Relaxed structures from a DFT study of an O vacancy near the interface of amorphous Al2O3 on amorphous InGaZnO4

They can include metastable forms and reference structures, such as a clean host or a free molecule. Learned potentials proposed many of the starting structures, and made any amorphous part.

A reaction's end (Al52Ga20H2In20O157Zn20, charge +2), relaxed in r2SCAN:
271
Lattice="11 0 0 0 11 0 0 0 25.6374" pbc="T T T"
O 7.562 9.499 0.22
O 0.272 9.922 0.226
Ga 8.296 3.762 0.304
In 2.569 3.963 0.498
Zn 6.937 0.275 0.664
Zn 3.54 0.552 0.673
O 5.692 7.2 0.656
In 9.4 9.099 1.046
Ga 5.686 5.314 1.073
O 8.963 5.335 1.093
In 3.57 7.526 1.076
O 1.385 7.726 1.136
O 5.824 3.242 1.161
In 10.94 6.149 1.162
O 3.832 5.399 1.33
O 3.083 2.209 1.648
O 9.081 2.667 1.599
Zn 10.985 2.905 1.624
O 3.326 9.837 1.61
O 0.407 0.979 1.732
Zn 1.448 9.652 1.832
O 0.923 4.485 2.181
O 5.819 0.295 2.352
O 9.629 7.557 2.537
O 8.785 10.612 2.461
Ga 5.767 2.131 2.553
O 6.387 5.576 2.863
Zn 8.438 5.827 2.941
Ga 10.358 0.323 3.071
O 4.285 7.724 3.094
Ga 2.836 2.033 3.441
Zn 8.834 2.901 3.489
O 0.385 9.745 3.497
In 4.252 9.903 3.499
O 1.026 6.728 3.731
O 7.133 2.123 3.807
O 4.585 2.709 3.888
Zn 4.971 4.716 3.95
Ga 1.326 4.888 3.973
Ga 10.712 8.001 3.974
In 7.358 10.932 4.096
O 2.908 0.393 4.23
O 9.35 4.562 4.26
Zn 2.847 7.144 4.251
In 6.016 7.344 4.286
O 1.632 3.028 4.36
O 10.087 1.477 4.483
O 5.996 9.416 4.501
O 3.198 5.218 4.572
O 7.915 6.916 4.989
Zn 1.566 10.202 5.039
O 2.927 8.849 5.136
Ga 5.757 2.452 5.462
O 6.167 4.271 5.527
O 8.713 10.059 5.484
Zn 0.12 2.952 5.63
O 10.642 8.152 5.785
O 6.665 0.946 5.938
O 0.848 4.907 5.924
In 8.255 5.013 5.944
O 5.081 6.851 6.15
In 2.808 4.061 6.368
In 9.738 0.54 6.455
O 4.186 2.354 6.572
In 8.639 8.234 6.566
Zn 0.282 6.549 6.72
O 0.783 10.757 6.739
In 3.854 8.298 6.918
Zn 2.793 0.942 7.011
O 9.76 2.614 7.045
O 1.535 2.501 7.139
O 4.184 10.422 7.286
Zn 5.643 5.391 7.362
O 9.385 6.327 7.381
O 1.724 7.7 7.63
In 6.385 10.815 7.606
O 7.433 4.432 7.795
O 7.058 8.83 7.838
Ga 0.787 9.303 7.895
O 4 4.513 8.052
O 8.453 0.424 8.173
In 8.102 2.562 8.494
Ga 4.432 2.713 8.517
O 6.092 1.853 8.603
In 0.265 3.026 8.718
O 10.127 9.093 8.722
Zn 8.527 5.552 9.004
O 4.188 8.345 9.025
O 3.338 1.198 9.125
Ga 3.873 10.256 9.168
O 5.964 6.1 9.298
O 1.965 9.815 9.322
O 9.478 3.843 9.613
Zn 2.291 7.694 9.596
O 10.926 1.221 9.728
In 6.285 8.137 9.653
O 5.655 10.362 9.891
O 1.673 3.832 10.018
In 9.37 10.93 10.021
Zn 1.647 0.543 10.118
Ga 9.999 7.923 10.206
Ga 4.734 5.258 10.349
O 8.35 7.039 10.29
O 4.593 3.394 10.379
O 0.557 7.022 10.445
Zn 6.156 1.235 10.457
O 8.083 1.547 10.633
O 3.233 6.399 10.738
Ga 2.925 2.962 11.138
O 9.751 9.381 11.398
In 1.361 5.381 11.484
In 9.333 2.97 11.602
O 2.225 1.385 11.74
O 3.341 9.278 11.831
Zn 7.543 6.173 11.972
Ga 4.201 7.437 12.035
O 5.869 8.422 11.977
O 5.209 1.158 12.146
O 5.417 5.864 12.076
Zn 5.011 10.25 12.175
O 10.8 4.269 12.307
O 7.97 4.363 12.426
O 2.847 4.207 12.482
O 10.179 1.303 12.758
Ga 1.01 1.28 13.091
Ga 9.78 8.855 13.177
Ga 6.112 2.128 13.289
O 8.296 7.66 13.252
Ga 2.254 9.074 13.329
Zn 4.328 4.796 13.489
O 0.518 8.138 13.505
O 3.188 7.325 13.553
Ga 6.681 8.378 13.739
O 1.461 10.711 13.918
O 7.769 2.12 13.984
Al 0.031 4.073 14.021
O 6.307 10.178 14.017
O 5.828 3.697 14.088
Al 7.761 4.016 14.157
O 0.948 2.609 14.345
O 1.084 5.441 14.318
O 9.506 9.928 14.632
In 9.409 1.05 14.781
O 9.472 3.894 14.873
Al 0.665 7.042 14.902
O 7.404 5.534 15.09
O 3.151 9.266 15.079
O 5.704 7.611 15.213
O 4.08 5.702 15.308
Al 3.678 7.545 15.346
H 4.824 1.019 15.595
H 5.425 1.466 15.745
Al 1.965 10.434 15.662
Al 6.447 10.666 15.654
O 2.937 3.47 15.823
Al 2.197 5.106 15.826
O 10.149 7.243 15.752
Al 5.779 5.765 15.853
Al 1.347 2.509 16.124
O 2.011 6.939 16.06
Al 8.536 6.519 16.163
Al 9.802 9.014 16.194
O 7.89 0.333 16.265
O 2.265 1.014 16.284
O 8.098 8.35 16.305
O 10.503 1.874 16.432
O 0.499 9.649 16.359
O 0.61 4.241 16.523
Al 9.793 3.577 16.721
O 5.535 9.764 16.793
O 5.603 4.328 16.989
Al 6.472 8.216 17.003
O 7.973 2.829 17.211
Al 3.975 3.695 17.211
O 8.904 5.127 17.236
O 4.1 7.671 17.301
O 6.774 6.455 17.351
Al 7.245 4.351 17.676
O 2.742 10.17 17.664
Al 7.852 1.191 17.821
O 2.759 5.059 17.773
Al 4.201 9.326 17.883
O 4.197 2.193 18.054
O 1.502 2.509 18.1
Al 1.001 9.578 18.077
Al 2.615 1.049 18.164
Al 2.74 6.844 18.191
O 10.149 9.089 18.449
Al 1.088 4.277 18.47
O 6.401 0.564 18.62
O 10.231 3.454 18.566
O 1.399 7.949 18.555
O 6.75 8.525 18.748
O 0.85 0.177 18.846
O 9.29 0.806 18.765
Al 10.856 1.773 18.754
O 0.141 5.745 18.801
Al 9.462 5.044 19.22
Al 7.234 6.815 19.206
Al 10.724 7.423 19.24
O 8.973 6.848 19.313
O 7.467 4.779 19.369
Al 5.088 1.556 19.508
O 4.543 9.351 19.642
Al 9.46 10.271 19.64
O 3.45 6.724 19.848
Al 6.356 9.99 19.836
O 3.349 0.842 19.858
O 1.855 4.235 20.239
O 5.941 6.405 20.351
O 0.434 1.882 20.496
O 5.998 2.824 20.46
O 7.979 10.197 20.515
Al 0.959 0.163 20.747
Al 4.818 7.758 20.725
Al 6.141 4.641 20.815
O 2.065 9.742 20.841
O 5.561 0.379 20.89
O 9.778 4.734 20.943
Al 2.922 5.47 20.971
O 0.104 7.473 20.967
Al 3.748 10.458 20.968
O 10.436 10.318 21.066
Al 1.301 3.035 21.437
O 6.183 8.797 21.451
O 4.348 4.58 21.593
Al 6.595 1.677 21.838
Al 0.055 5.794 21.817
Al 1.654 8.159 21.761
O 3.604 8.226 21.991
O 1.83 6.273 22.104
O 8.262 2.356 22.25
Al 7.574 9.628 22.151
O 7.186 4.877 22.306
Al 8.869 4.213 22.393
O 0.993 0.418 22.549
O 2.682 2.453 22.46
O 0.458 4.001 22.622
O 3.854 10.933 22.761
Al 4.117 3.395 22.905
Al 10.59 10.219 22.878
O 6.969 0.115 23.014
O 9.043 9.081 22.995
O 5.595 2.434 23.121
O 9.786 5.953 23.091
Al 2.456 0.865 23.303
O 0.742 8.819 23.265
O 5.014 6.427 23.595
Al 4.138 7.899 23.628
Al 6.575 5.771 23.72
Al 9.271 7.468 23.774
Al 5.334 10.83 23.751
Al 8.71 1.741 23.872
O 9.989 0.536 24.183
O 9.32 3.558 24.195
O 7.571 7.177 24.2
O 5.351 9.121 24.24
Al 0.108 3.952 24.319
O 4.034 3.491 24.674
O 2.823 8.054 24.762
O 2.144 0.553 24.965
Al 5.699 2.668 25.01
Al 1.038 8.393 25.011
O 6.69 4.618 25.099
O 5.189 0.827 25.227
O 7.496 1.975 25.173
O 0.994 5.168 25.211
O 10.256 7.671 25.24
Al 6.551 8.237 25.206
O 0.581 2.59 25.334
Al 0.436 0.756 25.493

A reaction's end (Al52Ga20H2In20O157Zn20, charge +2), relaxed in r2SCAN:
271
Lattice="11 0 0 0 11 0 0 0 25.6374" pbc="T T T"
O 7.559 9.49 0.222
O 0.272 9.916 0.223
Ga 8.291 3.755 0.309
In 2.566 3.962 0.501
O 5.686 7.189 0.647
Zn 6.938 0.267 0.677
Zn 3.539 0.555 0.684
Ga 5.683 5.307 1.077
O 8.957 5.335 1.083
In 3.567 7.522 1.079
O 1.385 7.722 1.132
In 9.399 9.095 1.052
O 5.83 3.238 1.167
In 10.938 6.145 1.165
O 3.83 5.394 1.333
O 9.08 2.669 1.606
Zn 10.987 2.902 1.633
O 3.33 9.829 1.604
O 0.402 0.974 1.732
O 3.083 2.213 1.655
Zn 1.45 9.65 1.831
O 0.924 4.487 2.187
O 5.821 0.302 2.357
O 9.639 7.55 2.54
O 8.783 10.609 2.464
Ga 5.777 2.135 2.57
O 6.391 5.576 2.863
Zn 8.44 5.824 2.936
Ga 10.358 0.317 3.078
O 4.287 7.72 3.096
Ga 2.842 2.042 3.45
Zn 8.847 2.898 3.502
O 0.394 9.745 3.498
In 4.258 9.902 3.495
O 1.045 6.732 3.739
O 7.142 2.124 3.826
O 4.592 2.712 3.902
Zn 4.977 4.721 3.959
Ga 1.339 4.891 3.983
Ga 10.724 7.999 3.978
In 7.36 10.939 4.12
O 2.915 0.394 4.213
O 9.354 4.572 4.254
Zn 2.864 7.149 4.282
In 6.023 7.349 4.289
O 1.631 3.032 4.365
O 10.097 1.483 4.482
O 6.003 9.418 4.494
O 3.209 5.217 4.592
O 7.918 6.929 5.004
Zn 1.582 10.209 5.039
O 2.949 8.862 5.149
Ga 5.76 2.461 5.483
O 6.172 4.283 5.535
O 8.738 10.071 5.478
Zn 0.145 2.96 5.655
O 10.651 8.163 5.786
O 0.865 4.921 5.937
In 8.276 5.026 5.947
O 6.648 0.948 5.965
O 5.074 6.863 6.147
In 2.824 4.094 6.409
In 9.755 0.552 6.457
O 4.195 2.384 6.609
In 8.646 8.256 6.579
Zn 0.294 6.567 6.725
O 0.81 10.778 6.74
In 3.885 8.332 6.937
Zn 2.793 0.958 7.057
O 9.781 2.62 7.053
O 1.553 2.53 7.166
Zn 5.67 5.405 7.345
O 4.184 10.447 7.326
O 9.397 6.342 7.382
O 1.745 7.716 7.629
In 6.382 10.861 7.676
O 7.454 4.428 7.788
O 7.061 8.864 7.847
Ga 0.81 9.322 7.894
O 4.03 4.54 8.106
O 8.467 0.435 8.164
In 8.117 2.567 8.51
Ga 4.446 2.714 8.553
O 6.106 1.872 8.674
In 0.279 3.032 8.75
O 10.14 9.095 8.692
Zn 8.539 5.553 8.998
O 4.205 8.361 9.052
O 3.335 1.212 9.158
Ga 3.887 10.272 9.218
O 5.988 6.129 9.258
O 1.971 9.817 9.34
O 9.493 3.856 9.625
Zn 2.29 7.698 9.594
O 10.94 1.207 9.715
In 6.307 8.162 9.665
O 5.665 10.417 9.932
O 1.711 3.819 10.041
In 9.372 10.934 10.008
Zn 1.651 0.542 10.146
Ga 4.717 5.27 10.245
Ga 10.02 7.922 10.171
O 8.365 7.058 10.26
O 4.605 3.402 10.402
O 0.562 7.004 10.437
Zn 6.154 1.351 10.6
O 8.109 1.555 10.616
O 3.227 6.39 10.728
Ga 2.956 2.947 11.179
O 9.775 9.38 11.367
In 1.379 5.363 11.489
In 9.299 2.976 11.624
O 2.217 1.382 11.771
O 3.373 9.295 11.83
Zn 7.559 6.194 11.924
O 5.897 8.419 11.943
O 5.438 5.888 11.993
Ga 4.217 7.462 11.993
Zn 5.065 10.282 12.189
O 5.23 1.196 12.274
O 10.831 4.226 12.305
O 7.993 4.416 12.411
O 2.865 4.18 12.543
O 10.175 1.319 12.787
Ga 0.994 1.267 13.114
Ga 9.792 8.831 13.13
O 8.32 7.633 13.229
Ga 2.279 9.08 13.318
Zn 4.439 4.85 13.355
O 3.219 7.318 13.53
O 0.539 8.129 13.471
Ga 6.706 8.348 13.724
Ga 5.927 1.934 13.764
O 7.745 2.142 13.927
O 1.464 10.699 13.93
Al 0.029 4.048 14.021
O 6.343 10.111 13.993
O 5.8 3.724 14.145
Al 7.72 3.998 14.104
O 1.092 5.419 14.314
O 1.014 2.616 14.37
O 9.517 9.905 14.58
In 9.288 1.006 14.741
O 9.466 3.89 14.86
Al 0.672 7.035 14.861
H 3.319 3.01 15.021
O 7.406 5.513 15.081
O 3.137 9.242 15.08
H 5.341 1.182 15.166
O 5.697 7.569 15.191
O 4.044 5.663 15.302
Al 3.689 7.528 15.328
Al 6.276 10.79 15.587
O 10.158 7.213 15.703
Al 1.958 10.41 15.675
O 2.988 3.417 15.828
Al 2.184 5.13 15.806
Al 5.77 5.731 15.818
Al 8.543 6.492 16.132
O 1.994 6.933 16.051
Al 9.796 8.986 16.112
O 7.814 0.291 16.23
Al 1.169 2.412 16.172
O 2.22 1.012 16.284
O 8.126 8.306 16.289
O 10.421 1.843 16.391
O 0.471 9.636 16.366
O 0.639 4.191 16.508
Al 9.724 3.545 16.699
O 5.506 9.755 16.753
O 5.597 4.326 17.01
Al 6.491 8.236 16.955
O 7.955 2.812 17.2
O 8.903 5.114 17.228
Al 4.011 3.706 17.31
O 6.766 6.45 17.336
O 4.075 7.652 17.282
O 2.718 10.155 17.649
Al 7.247 4.349 17.669
O 2.755 5.009 17.714
Al 7.82 1.153 17.78
Al 4.19 9.311 17.854
O 4.163 2.18 18.076
O 1.461 2.476 18.095
Al 0.967 9.555 18.089
Al 2.584 1.016 18.174
Al 2.725 6.83 18.167
O 10.213 3.433 18.55
Al 1.049 4.244 18.467
O 1.39 7.925 18.549
O 10.159 9.07 18.51
O 6.376 0.549 18.615
O 6.751 8.532 18.715
O 9.262 0.784 18.751
Al 10.816 1.752 18.806
O 0.132 5.725 18.792
O 0.834 0.166 18.856
Al 9.443 5.03 19.223
Al 7.222 6.82 19.17
Al 10.711 7.407 19.246
O 8.96 6.827 19.313
O 7.469 4.749 19.363
Al 5.074 1.527 19.518
O 4.528 9.327 19.622
Al 9.442 10.257 19.654
O 3.441 6.681 19.816
Al 6.342 9.975 19.819
O 3.326 0.813 19.863
O 1.856 4.205 20.217
O 5.933 6.387 20.317
O 0.419 1.871 20.517
O 5.984 2.804 20.458
O 7.958 10.191 20.517
Al 4.809 7.735 20.702
Al 0.952 0.144 20.761
Al 6.141 4.627 20.804
O 2.047 9.716 20.838
O 5.542 0.354 20.889
O 9.778 4.71 20.942
Al 2.915 5.449 20.959
O 0.091 7.452 20.971
Al 3.737 10.422 20.97
O 10.415 10.328 21.081
Al 1.304 3.024 21.442
O 6.173 8.771 21.43
O 4.343 4.565 21.583
Al 6.586 1.657 21.84
Al 0.047 5.778 21.823
Al 1.64 8.141 21.761
O 3.599 8.206 21.972
O 1.826 6.254 22.09
Al 7.555 9.609 22.148
O 8.253 2.343 22.25
O 7.179 4.868 22.298
Al 8.857 4.2 22.392
O 2.685 2.44 22.459
O 0.996 0.4 22.557
O 0.468 3.998 22.624
O 3.846 10.91 22.763
Al 4.116 3.388 22.907
Al 10.577 10.21 22.888
O 6.952 0.098 23.008
O 9.029 9.069 22.994
O 5.591 2.423 23.121
O 9.776 5.94 23.09
Al 2.457 0.853 23.309
O 0.73 8.803 23.262
O 5.005 6.409 23.579
Al 4.134 7.883 23.616
Al 6.567 5.759 23.716
Al 9.264 7.457 23.776
Al 5.325 10.817 23.758
Al 8.709 1.737 23.875
O 9.985 0.528 24.183
O 9.317 3.548 24.188
O 7.563 7.164 24.197
O 5.351 9.104 24.23
Al 0.105 3.946 24.321
O 4.031 3.484 24.675
O 2.82 8.043 24.752
O 2.145 0.554 24.972
Al 5.698 2.66 25.014
Al 1.036 8.384 25.011
O 6.684 4.605 25.093
O 5.186 0.818 25.23
O 7.495 1.966 25.175
O 0.99 5.163 25.21
O 10.249 7.665 25.241
Al 6.549 8.228 25.206
O 0.574 2.585 25.336
Al 0.435 0.751 25.498

A reaction's end (Al52Ga20H2In20O157Zn20, charge +2), relaxed in r2SCAN:
271
Lattice="11 0 0 0 11 0 0 0 25.6374" pbc="T T T"
O 7.562 9.5 0.219
O 0.271 9.923 0.225
Ga 8.296 3.762 0.303
In 2.569 3.964 0.498
Zn 6.937 0.276 0.664
Zn 3.539 0.553 0.672
O 5.692 7.201 0.655
In 9.4 9.099 1.045
Ga 5.685 5.315 1.073
O 8.962 5.336 1.092
In 3.57 7.527 1.076
O 1.385 7.727 1.135
O 5.824 3.243 1.16
In 10.94 6.15 1.161
O 3.832 5.399 1.33
O 3.082 2.209 1.648
O 9.081 2.668 1.599
Zn 10.985 2.906 1.623
O 3.325 9.838 1.61
O 0.407 0.979 1.732
Zn 1.447 9.653 1.831
O 0.923 4.486 2.181
O 5.819 0.296 2.352
O 9.629 7.558 2.537
O 8.784 10.612 2.46
Ga 5.766 2.132 2.553
O 6.387 5.577 2.862
Zn 8.438 5.828 2.94
Ga 10.357 0.324 3.071
O 4.284 7.724 3.094
Ga 2.836 2.034 3.441
Zn 8.834 2.901 3.489
O 0.385 9.746 3.497
In 4.252 9.904 3.499
O 1.025 6.728 3.731
O 7.133 2.125 3.807
O 4.585 2.71 3.887
Zn 4.97 4.718 3.949
Ga 1.326 4.888 3.973
Ga 10.712 8.002 3.974
In 7.357 10.933 4.096
O 2.908 0.395 4.231
O 9.35 4.563 4.259
Zn 2.847 7.145 4.251
In 6.016 7.345 4.285
O 1.631 3.029 4.359
O 10.086 1.478 4.482
O 5.996 9.417 4.5
O 3.198 5.218 4.572
O 7.915 6.917 4.989
Zn 1.565 10.202 5.039
O 2.928 8.85 5.136
Ga 5.757 2.453 5.461
O 6.167 4.273 5.526
O 8.713 10.06 5.484
Zn 0.12 2.953 5.63
O 10.642 8.153 5.785
O 6.664 0.947 5.938
O 0.848 4.908 5.924
In 8.255 5.014 5.944
O 5.08 6.852 6.149
In 2.808 4.064 6.369
In 9.738 0.541 6.455
O 4.186 2.356 6.572
In 8.638 8.235 6.566
Zn 0.282 6.551 6.72
O 0.784 10.758 6.738
In 3.853 8.298 6.919
Zn 2.794 0.942 7.008
O 9.761 2.614 7.045
O 1.535 2.501 7.138
O 4.184 10.423 7.285
Zn 5.643 5.392 7.362
O 9.384 6.329 7.381
O 1.724 7.701 7.63
In 6.386 10.816 7.606
O 7.433 4.432 7.794
O 7.058 8.831 7.839
Ga 0.786 9.304 7.895
O 4 4.514 8.053
O 8.453 0.425 8.172
In 8.101 2.563 8.493
Ga 4.432 2.713 8.518
O 6.091 1.853 8.604
In 0.265 3.027 8.717
O 10.127 9.094 8.722
Zn 8.527 5.553 9.003
O 4.189 8.346 9.025
O 3.337 1.198 9.124
Ga 3.873 10.258 9.167
O 5.964 6.101 9.297
O 1.965 9.816 9.322
O 9.477 3.844 9.612
Zn 2.291 7.696 9.596
O 10.926 1.223 9.728
In 6.285 8.138 9.653
O 5.655 10.364 9.891
O 1.672 3.833 10.018
In 9.37 10.93 10.021
Zn 1.646 0.545 10.116
Ga 9.999 7.925 10.206
Ga 4.733 5.258 10.346
O 8.35 7.039 10.29
O 4.592 3.395 10.38
O 0.556 7.024 10.445
Zn 6.156 1.236 10.458
O 8.083 1.548 10.632
O 3.233 6.399 10.737
Ga 2.924 2.964 11.138
O 9.75 9.382 11.399
In 1.36 5.383 11.484
In 9.333 2.971 11.601
O 2.225 1.386 11.739
O 3.341 9.278 11.83
Zn 7.542 6.173 11.972
Ga 4.201 7.436 12.035
O 5.869 8.422 11.977
O 5.21 1.158 12.148
O 5.417 5.864 12.075
Zn 5.01 10.25 12.174
O 10.8 4.271 12.306
O 7.969 4.362 12.426
O 2.845 4.208 12.482
O 10.178 1.304 12.758
Ga 1.01 1.281 13.09
Ga 9.78 8.856 13.178
Ga 6.11 2.125 13.294
O 8.296 7.66 13.252
Ga 2.253 9.074 13.328
Zn 4.328 4.795 13.488
O 0.517 8.138 13.506
O 3.188 7.325 13.553
Ga 6.682 8.378 13.739
O 1.461 10.712 13.917
O 7.767 2.119 13.987
Al 0.031 4.074 14.021
O 6.31 10.179 14.017
O 5.827 3.697 14.089
Al 7.761 4.016 14.157
O 0.948 2.61 14.345
O 1.083 5.443 14.319
O 9.506 9.928 14.633
In 9.41 1.05 14.781
O 9.472 3.894 14.872
Al 0.663 7.043 14.903
O 7.404 5.534 15.089
O 3.15 9.266 15.078
O 5.703 7.611 15.212
O 4.079 5.702 15.308
Al 3.678 7.546 15.345
H 4.825 1.018 15.614
H 5.434 1.461 15.743
Al 1.965 10.436 15.661
Al 6.452 10.663 15.655
O 2.937 3.471 15.823
Al 2.197 5.107 15.825
O 10.147 7.245 15.753
Al 5.778 5.765 15.852
Al 1.347 2.51 16.124
O 2.011 6.939 16.061
Al 8.535 6.521 16.163
Al 9.801 9.015 16.196
O 7.893 0.333 16.267
O 2.266 1.014 16.284
O 8.095 8.352 16.304
O 10.503 1.874 16.432
O 0.499 9.65 16.358
O 0.61 4.241 16.523
Al 9.794 3.578 16.72
O 5.535 9.764 16.793
O 5.602 4.329 16.989
Al 6.47 8.216 17.003
O 7.973 2.829 17.21
Al 3.975 3.695 17.21
O 8.904 5.128 17.235
O 6.775 6.455 17.35
O 4.1 7.672 17.3
Al 7.245 4.352 17.676
O 2.742 10.171 17.664
Al 7.852 1.192 17.822
O 2.759 5.06 17.773
Al 4.201 9.328 17.883
O 4.196 2.195 18.055
O 1.502 2.509 18.1
Al 1.001 9.579 18.076
Al 2.615 1.05 18.164
Al 2.74 6.845 18.19
O 10.147 9.091 18.445
Al 1.088 4.277 18.47
O 6.401 0.565 18.62
O 10.231 3.455 18.565
O 1.399 7.95 18.554
O 6.749 8.525 18.748
O 0.849 0.177 18.846
O 9.29 0.808 18.766
Al 10.856 1.774 18.753
O 0.141 5.746 18.8
Al 9.462 5.045 19.219
Al 7.234 6.816 19.206
Al 10.724 7.424 19.239
O 8.973 6.849 19.312
O 7.466 4.78 19.368
Al 5.088 1.557 19.508
O 4.543 9.352 19.642
Al 9.459 10.272 19.64
O 3.449 6.725 19.847
Al 6.355 9.99 19.835
O 3.348 0.842 19.858
O 1.854 4.236 20.239
O 5.94 6.406 20.35
O 0.434 1.882 20.496
O 5.998 2.825 20.459
O 7.979 10.198 20.515
Al 0.959 0.163 20.747
Al 4.817 7.758 20.724
Al 6.14 4.642 20.815
O 2.065 9.742 20.841
O 5.56 0.379 20.89
O 9.777 4.735 20.942
Al 2.922 5.471 20.97
O 0.104 7.474 20.965
Al 3.748 10.458 20.968
O 10.436 10.318 21.064
Al 1.301 3.036 21.436
O 6.182 8.798 21.45
O 4.348 4.58 21.593
Al 6.595 1.678 21.838
Al 0.054 5.795 21.816
Al 1.654 8.16 21.76
O 3.604 8.226 21.99
O 1.829 6.273 22.103
O 8.262 2.357 22.249
Al 7.573 9.629 22.151
O 7.186 4.878 22.306
Al 8.869 4.214 22.392
O 0.992 0.418 22.548
O 2.682 2.454 22.46
O 0.458 4.002 22.621
O 3.854 10.934 22.76
Al 4.116 3.396 22.905
Al 10.59 10.219 22.877
O 6.969 0.116 23.013
O 9.043 9.082 22.994
O 5.595 2.435 23.12
O 9.785 5.954 23.09
Al 2.455 0.866 23.303
O 0.742 8.819 23.264
O 5.013 6.427 23.595
Al 4.137 7.899 23.627
Al 6.575 5.771 23.719
Al 9.271 7.469 23.773
Al 5.334 10.831 23.751
Al 8.71 1.742 23.872
O 9.989 0.537 24.182
O 9.32 3.558 24.194
O 7.571 7.178 24.2
O 5.351 9.122 24.239
Al 0.108 3.952 24.319
O 4.034 3.492 24.673
O 2.823 8.055 24.761
O 2.144 0.553 24.965
Al 5.699 2.669 25.009
Al 1.038 8.393 25.01
O 6.69 4.619 25.098
O 5.189 0.827 25.227
O 7.496 1.975 25.172
O 0.994 5.168 25.21
O 10.255 7.671 25.239
Al 6.55 8.238 25.206
O 0.581 2.591 25.334
Al 0.435 0.756 25.492
